Relaxed structures: F-43m ZnTe(110) on I-42d CdSnAs2(110)

2 cells of ZnTe(110) on 1 of CdSnAs2(110), with [1-12] along [1-11]; the film is strained by +0.6% and −1.5% in the plane and +0.6% along its normal. The learned potential PET-MAD placed the film on the substrate, for up to three pairs of terminations. DFT then relaxed up to 6 Å on each side of the interface, with the rest of the substrate held and the rest of the film rigid, and the same atoms of each slab alone.

The interface (22 As, 11 Cd, 11 Sn, 18 Te and 18 Zn atoms), relaxed in r2SCAN+rVV10:
80
Lattice="7.3937 0 0 -2.3263 7.0182 0 0 0 56" pbc="T T F"
As 2.459 6.305 7.183
As -0.15 2.714 7.452
Sn 6.97 0.182 8.042
Cd 2.219 3.846 8.038
Cd 1.462 6.981 9.571
Sn 6.2 3.55 9.701
As -1.072 6.177 9.733
As 3.746 2.615 9.773
Cd 7.38 0.013 11.919
As 0.027 2.658 11.871
Sn 2.511 3.5 11.9
As 2.559 6.132 11.873
As 3.737 2.616 14.031
Sn 3.697 0 14.051
Cd -1.163 3.509 14.051
As -1.1 6.157 14.07
Sn 0 0 16.215
As 0.04 2.616 16.234
Cd 2.534 3.509 16.215
As 2.597 6.157 16.195
Cd 3.697 0 18.379
As 3.76 2.648 18.398
Sn -1.163 3.509 18.379
As -1.123 6.125 18.359
Cd 0 0 20.543
As 0.063 2.648 20.523
Sn 2.534 3.509 20.543
As 2.574 6.125 20.562
Sn 3.697 0 22.707
As 3.737 2.616 22.688
Cd -1.163 3.509 22.707
As -1.1 6.157 22.727
As 2.591 6.157 24.84
Sn 7.387 0 24.853
As 0.023 2.621 24.911
Cd 2.524 3.51 24.855
As 3.736 2.629 27.035
Sn 6.202 3.519 27.047
As -1.094 6.13 26.961
Cd 1.411 6.989 27.049
Sn 2.481 3.64 29.083
Cd 4.996 6.984 29.064
As 0.039 2.636 29.204
As 2.522 6.197 29.262
Zn -1.037 3.502 31.221
Te 3.831 2.542 31.344
Zn 1.427 6.851 31.286
Te -1.068 6.105 31.398
Te 0.085 2.585 33.45
Zn 2.567 3.472 33.502
Te 2.631 6.1 33.505
Zn -2.28 6.967 33.532
Te 3.795 2.582 35.648
Zn -1.106 3.455 35.636
Te -1.063 6.089 35.676
Zn 1.415 6.965 35.659
Te 0.096 2.584 37.814
Zn 2.578 3.461 37.814
Te 2.63 6.093 37.814
Zn -2.282 6.97 37.814
Te 3.793 2.584 39.979
Zn -1.119 3.461 39.979
Te -1.067 6.093 39.979
Zn 1.415 6.97 39.979
Te 0.096 2.584 42.144
Zn 2.578 3.461 42.144
Te 2.63 6.093 42.144
Zn -2.282 6.97 42.144
Te 3.78 2.595 44.322
Zn -1.127 3.468 44.279
Te -1.08 6.104 44.322
Zn 1.407 6.978 44.279
Te 0.104 2.583 46.435
Te 2.637 6.092 46.435
Zn 2.595 3.453 46.546
Zn -2.265 6.962 46.546
Zn 3.363 0.233 48.094
Zn 5.897 3.743 48.094
Te 3.658 2.691 48.824
Te -1.202 6.2 48.824

The strained slab of F-43m ZnTe(110) alone (18 Te and 18 Zn atoms), relaxed in r2SCAN+rVV10:
36
Lattice="7.3937 0 0 -2.3263 7.0182 0 0 0 30.72" pbc="T T F"
Te 3.655 2.692 6.515
Te -1.205 6.201 6.515
Zn 3.357 0.237 7.245
Zn 5.891 3.746 7.245
Zn 2.592 3.454 8.794
Zn -2.268 6.963 8.794
Te 0.1 2.585 8.904
Te 2.634 6.093 8.904
Te 3.779 2.595 11.015
Te -1.082 6.104 11.015
Zn -1.129 3.47 11.06
Zn 1.404 6.978 11.059
Te 0.096 2.583 13.195
Zn 2.578 3.46 13.195
Te 2.63 6.092 13.195
Zn -2.282 6.969 13.195
Te 3.793 2.583 15.36
Zn -1.119 3.46 15.36
Te -1.067 6.092 15.36
Zn 1.415 6.969 15.36
Te 0.096 2.583 17.525
Zn 2.578 3.46 17.525
Te 2.63 6.092 17.525
Zn -2.282 6.969 17.525
Te 3.78 2.594 19.703
Zn -1.127 3.467 19.66
Te -1.08 6.103 19.703
Zn 1.407 6.977 19.66
Te 0.104 2.582 21.816
Te 2.638 6.091 21.816
Zn 2.595 3.452 21.927
Zn -2.264 6.961 21.927
Zn 3.363 0.232 23.475
Zn 5.897 3.742 23.475
Te 3.659 2.69 24.205
Te -1.201 6.199 24.205
